Relaxed structures: P-1 Te3SeO8(001) on Fd-3m Ge(110)

3 cells of Te3SeO8(001) on 4 of Ge(110), with [1-10] along [1-1-2]; the film is strained by +1.1% and −4.2% in the plane and +1.9% along its normal. The learned potential PET-MAD placed the film on the substrate, for up to three pairs of terminations. DFT then relaxed up to 6 Å on each side of the interface, with the rest of the substrate held and the rest of the film rigid, and the same atoms of each slab alone.

The interface (88 Ge, 8 H, 96 O, 12 Se and 36 Te atoms), relaxed in r2SCAN+rVV10:
240
Lattice="4.0008 5.658 0 -12.0024 5.658 0 0 0 60.48" pbc="T T F"
H -3.99 1.942 7.917
H 0.011 1.942 7.917
H -10.001 5.136 7.914
H -6 5.136 7.914
H -1.999 5.136 7.914
H 2.002 5.136 7.914
H -7.991 7.6 7.917
H -3.99 7.6 7.917
Ge -3.997 2.852 9.159
Ge 0.004 2.852 9.159
Ge -5.997 4.229 9.159
Ge -1.997 4.229 9.159
Ge 2.004 4.229 9.159
Ge -7.998 8.509 9.159
Ge -3.997 8.509 9.159
Ge -5.997 9.887 9.159
Ge 0.004 1.418 11.13
Ge -9.998 5.659 11.131
Ge -5.998 5.659 11.131
Ge -1.997 5.659 11.131
Ge 2.004 5.659 11.131
Ge -7.998 7.076 11.13
Ge -3.997 7.076 11.13
Ge 0.004 7.076 11.13
Ge -3.999 2.829 13.133
Ge 0.002 2.829 13.133
Ge -5.999 4.246 13.133
Ge -1.998 4.246 13.133
Ge 2.003 4.246 13.133
Ge -8 8.487 13.133
Ge -3.999 8.487 13.133
Ge -5.999 9.904 13.133
Ge 0 1.415 15.134
Ge -10.002 5.658 15.134
Ge -6.001 5.658 15.134
Ge -2 5.658 15.134
Ge 2 5.658 15.134
Ge -8.002 7.073 15.134
Ge -4.001 7.072 15.134
Ge 0 7.073 15.134
Ge -4.001 2.829 17.134
Ge 0 2.829 17.134
Ge -6.001 4.244 17.134
Ge -2 4.244 17.134
Ge 2 4.244 17.134
Ge -8.002 8.487 17.134
Ge -4.001 8.487 17.134
Ge -6.001 9.902 17.134
Ge 0 1.415 19.135
Ge -10.002 5.658 19.135
Ge -6.001 5.658 19.135
Ge -2 5.658 19.135
Ge 2 5.658 19.135
Ge -8.002 7.073 19.135
Ge -4.001 7.072 19.135
Ge 0 7.073 19.135
Ge -4.001 2.829 21.135
Ge 0 2.829 21.135
Ge -6.001 4.244 21.135
Ge -2 4.244 21.135
Ge 2 4.244 21.135
Ge -8.002 8.487 21.135
Ge -4.001 8.487 21.135
Ge -6.001 9.902 21.135
Ge 0 1.415 23.135
Ge -10.002 5.658 23.135
Ge -6.001 5.658 23.135
Ge -2 5.658 23.135
Ge 2 5.658 23.135
Ge -8.002 7.073 23.135
Ge -4.001 7.072 23.135
Ge 0 7.073 23.135
Ge -4.038 2.841 25.119
Ge -0.008 2.821 25.138
Ge -2.016 4.22 25.116
Ge 2.027 4.183 25.084
Ge -6.046 4.256 25.161
Ge -7.961 8.449 25.175
Ge -4.024 8.46 25.178
Ge -6.002 9.929 25.163
Ge 2.043 5.618 27.038
Ge 0.012 6.95 27.012
Ge -0.01 1.444 27.149
Ge -2.076 5.67 27.128
Ge -10.023 5.607 27.232
Ge -6.015 5.644 27.203
Ge -8.048 7.089 27.254
Ge -4.067 7.127 27.275
Ge -1.782 3.853 28.724
Ge -3.887 2.693 29.014
Ge -6.075 3.889 28.971
Ge 1.855 4.195 29.02
Ge -7.838 8.805 29.109
Ge -4.212 8.323 29.445
Ge 0.056 2.48 29.463
Ge -5.891 10.26 29.475
O 1.7 5.523 30.412
O -5.71 4.765 30.65
Se 0.17 6.404 30.763
O -7.84 7.731 30.819
Se -9.353 7.915 31.65
Se -6.856 4.223 31.815
O -2.269 8.298 32.218
O -9.55 6.357 32.333
O 0.569 7.004 32.271
O -0.78 4.426 32.495
O -0.32 1.825 32.728
Te -2.743 3.845 32.715
Te -5.659 7.501 32.707
O -5.795 9.388 32.723
Te 3.619 5.619 32.769
O -3.177 5.696 32.823
O -8.909 8.842 32.997
O -6.252 5.131 33.118
Te 0.08 3.423 33.947
Te -2.354 7.14 33.96
O -4.245 3.486 34.09
Te -9.195 5.185 34.054
O 2.254 5.478 34.106
O -4.263 7.589 34.057
O -11.119 5.403 34.233
O -6.918 7.313 34.189
O -1.828 3.337 34.383
O -6.528 3.109 35.33
Te -5.236 4.54 35.329
O -0.001 5.04 35.359
O -9.271 6.851 35.365
Te -8.021 8.321 35.437
Te 1.275 6.488 35.506
O -0.171 2.122 35.65
O -2.859 5.952 35.642
O -5.598 9.701 35.681
O -4.222 3.858 36.8
O 2.446 5.744 36.8
O -6.89 7.63 36.8
Te 0.891 1.478 37.043
Te -1.776 5.25 37.043
Te -4.443 9.022 37.043
O -7.179 4.798 37.092
O -0.511 6.684 37.092
O -9.846 8.57 37.092
O -2.732 2.417 38.232
O -5.4 6.189 38.232
O -8.067 9.961 38.232
O -0.104 2.584 38.322
O -9.439 4.47 38.322
O -2.771 6.356 38.322
Te -4.594 2.768 38.471
Te 2.074 4.654 38.471
Te -7.261 6.54 38.471
O -0.656 4.847 39.486
O -9.991 6.733 39.486
O -3.323 8.619 39.486
Te -1.374 2.39 39.743
O -4.035 4.256 39.701
O 2.633 6.142 39.701
Te -4.042 6.162 39.743
O -6.702 8.028 39.701
Te -6.709 9.934 39.743
O 2.417 3.563 40.347
O -6.918 5.449 40.347
O -0.25 7.335 40.347
Se -7.374 3.887 40.917
Se -0.706 5.773 40.917
Se -10.041 7.659 40.917
O 0.271 2.186 41.165
O -2.396 5.958 41.165
O -5.064 9.73 41.165
O -2.126 3.163 42.685
O -4.793 6.934 42.685
O -7.461 10.707 42.685
Se -3.819 3.328 42.932
Se 2.849 5.214 42.932
Se -6.486 7.1 42.932
O 2.399 3.652 43.505
O -6.936 5.538 43.505
O -0.268 7.424 43.505
Te -0.479 2.933 44.101
Te -9.814 4.819 44.101
O -0.458 4.84 44.141
O -9.793 6.726 44.141
Te -3.146 6.705 44.101
O -3.125 8.611 44.141
O -3.875 4.263 44.357
O 2.793 6.15 44.357
O -6.542 8.036 44.357
Te -6.591 4.444 45.38
Te 0.077 6.33 45.38
Te -9.258 8.216 45.38
O -1.756 2.756 45.521
O -4.423 6.528 45.521
O -7.09 10.3 45.521
O 0.878 2.886 45.616
O -8.457 4.772 45.616
O -1.789 6.658 45.616
Te -0.075 0.081 46.813
O -4.011 2.423 46.762
Te -2.743 3.853 46.813
O 2.657 4.309 46.762
O -6.678 6.195 46.762
Te -5.41 7.625 46.813
O -6.959 3.348 47.049
O -0.291 5.234 47.049
O -9.626 7.12 47.049
O -1.604 3.165 48.18
O -4.271 6.937 48.18
O -6.938 10.709 48.18
Te 0.857 4.543 48.422
Te -8.478 6.429 48.422
Te -1.81 8.315 48.422
O -4.551 4.103 48.467
O 2.118 5.989 48.467
O -7.218 7.875 48.467
O -0.062 1.726 49.566
O -2.729 5.498 49.566
O -5.396 9.27 49.566
O -6.82 3.772 49.697
O -0.152 5.658 49.697
O -9.488 7.544 49.697
Te -1.937 2.017 49.852
Te -4.605 5.789 49.852
Te -7.272 9.561 49.852
O 1.887 4.083 50.878
O -7.448 5.969 50.878
O -0.78 7.855 50.878
O -1.316 3.51 51.087
O -10.651 5.396 51.087
Te -1.426 5.414 51.133
Te -10.761 7.3 51.133
O -3.983 7.282 51.087
Te -4.093 9.186 51.133
O -1.494 0.88 51.668
O -4.161 4.652 51.668
O -6.829 8.424 51.668
Se -4.767 3.159 52.27
Se 1.901 5.045 52.27
Se -7.435 6.931 52.27
O -6.417 3.498 52.534
O 0.251 5.384 52.534
O -9.085 7.27 52.534

The strained slab of P-1 Te3SeO8(001) alone (96 O, 12 Se and 36 Te atoms), relaxed in r2SCAN+rVV10:
144
Lattice="4.0008 5.658 0 -12.0024 5.658 0 0 0 34.56" pbc="T T F"
O -4.744 3.662 6.701
O 1.926 5.549 6.699
O -7.41 7.434 6.699
Se -6.393 4.022 6.94
Se 0.276 5.908 6.939
Se -9.059 7.794 6.94
O -0.36 4.438 7.559
O -9.695 6.324 7.559
O -3.027 8.209 7.559
O -0.529 1.776 8.136
Te -3.073 3.65 8.084
O -3.197 5.548 8.135
Te 3.595 5.535 8.084
Te -5.741 7.422 8.084
O -5.865 9.32 8.135
O -6.371 5 8.32
O 0.298 6.886 8.32
O -9.038 8.772 8.32
Te 0.098 3.264 9.354
Te -9.239 5.15 9.354
Te -2.571 7.036 9.354
O -4.34 3.409 9.515
O 2.329 5.295 9.516
O -7.007 7.181 9.516
O -1.765 3.564 9.641
O -11.102 5.45 9.642
O -4.434 7.336 9.641
Te -5.35 4.5 10.796
O 0.07 4.939 10.766
Te 1.319 6.386 10.796
O -9.266 6.825 10.766
Te -8.017 8.271 10.796
O -2.597 8.71 10.766
O -0.204 2.121 11.021
O -2.871 5.893 11.021
O -5.539 9.665 11.021
O -4.196 3.824 12.154
O 2.471 5.71 12.154
O -6.864 7.596 12.154
Te 0.917 1.443 12.397
O -7.153 4.763 12.446
Te -1.75 5.215 12.397
O -0.485 6.649 12.446
O -9.82 8.536 12.446
Te -4.417 8.987 12.397
O -2.707 2.382 13.586
O -5.374 6.154 13.586
O -8.041 9.926 13.586
O -0.078 2.55 13.676
O -2.745 6.322 13.676
O -5.413 10.094 13.676
Te -4.568 2.734 13.825
Te 2.1 4.62 13.825
Te -7.236 6.506 13.825
O -0.63 4.812 14.84
O -9.965 6.698 14.84
O -3.297 8.584 14.84
Te -1.348 2.356 15.097
O -4.009 4.222 15.055
Te -4.016 6.128 15.097
O 2.659 6.108 15.055
O -6.676 7.994 15.055
Te -6.683 9.9 15.097
O 2.443 3.528 15.701
O -6.892 5.414 15.701
O -0.224 7.3 15.701
Se -7.348 3.852 16.271
Se -0.68 5.738 16.271
Se -10.015 7.624 16.271
O 0.297 2.151 16.519
O -2.37 5.923 16.519
O -5.038 9.695 16.519
O -2.1 3.128 18.04
O -4.768 6.9 18.04
O -7.435 10.672 18.04
Se -3.793 3.294 18.286
Se 2.875 5.18 18.286
Se -6.46 7.066 18.286
O 2.425 3.617 18.859
O -6.911 5.503 18.859
O -0.243 7.389 18.859
Te -0.453 2.898 19.454
Te -9.789 4.784 19.454
O -0.432 4.805 19.495
O -9.767 6.691 19.495
Te -3.12 6.67 19.454
O -3.099 8.577 19.495
O -3.849 4.229 19.711
O 2.819 6.115 19.711
O -6.516 8.001 19.711
Te -6.565 4.409 20.734
Te 0.103 6.295 20.734
Te -9.232 8.181 20.734
O -1.73 2.722 20.875
O -4.397 6.494 20.875
O -7.064 10.266 20.875
O 0.904 2.851 20.97
O -8.431 4.737 20.97
O -1.763 6.623 20.97
O -3.985 2.388 22.116
O 2.683 4.274 22.116
O -6.652 6.16 22.116
Te -0.049 0.046 22.168
Te -2.717 3.818 22.168
Te -5.384 7.59 22.168
O -6.933 3.313 22.403
O -0.265 5.199 22.403
O -9.6 7.085 22.403
O -1.578 3.13 23.534
O -4.245 6.902 23.534
O -6.912 10.674 23.534
O -4.525 4.069 23.821
Te 0.883 4.509 23.775
O 2.143 5.955 23.821
Te -8.452 6.395 23.775
O -7.192 7.841 23.821
Te -1.784 8.28 23.775
O -0.036 1.691 24.92
O -2.703 5.463 24.92
O -5.37 9.235 24.92
O -6.795 3.737 25.051
O -0.127 5.623 25.051
O -9.462 7.509 25.051
Te -1.911 1.983 25.206
Te -4.579 5.755 25.206
Te -7.246 9.527 25.206
O 1.913 4.048 26.232
O -7.422 5.934 26.232
O -0.754 7.821 26.232
O -1.29 3.476 26.441
O -10.625 5.362 26.441
O -3.957 7.248 26.441
Te -1.4 5.38 26.487
Te -10.735 7.266 26.487
Te -4.067 9.152 26.487
O -1.468 0.845 27.022
O -4.135 4.617 27.022
O -6.803 8.389 27.022
Se -4.741 3.124 27.624
Se 1.927 5.011 27.624
Se -7.409 6.896 27.624
O -6.391 3.463 27.888
O 0.277 5.349 27.888
O -9.059 7.235 27.888
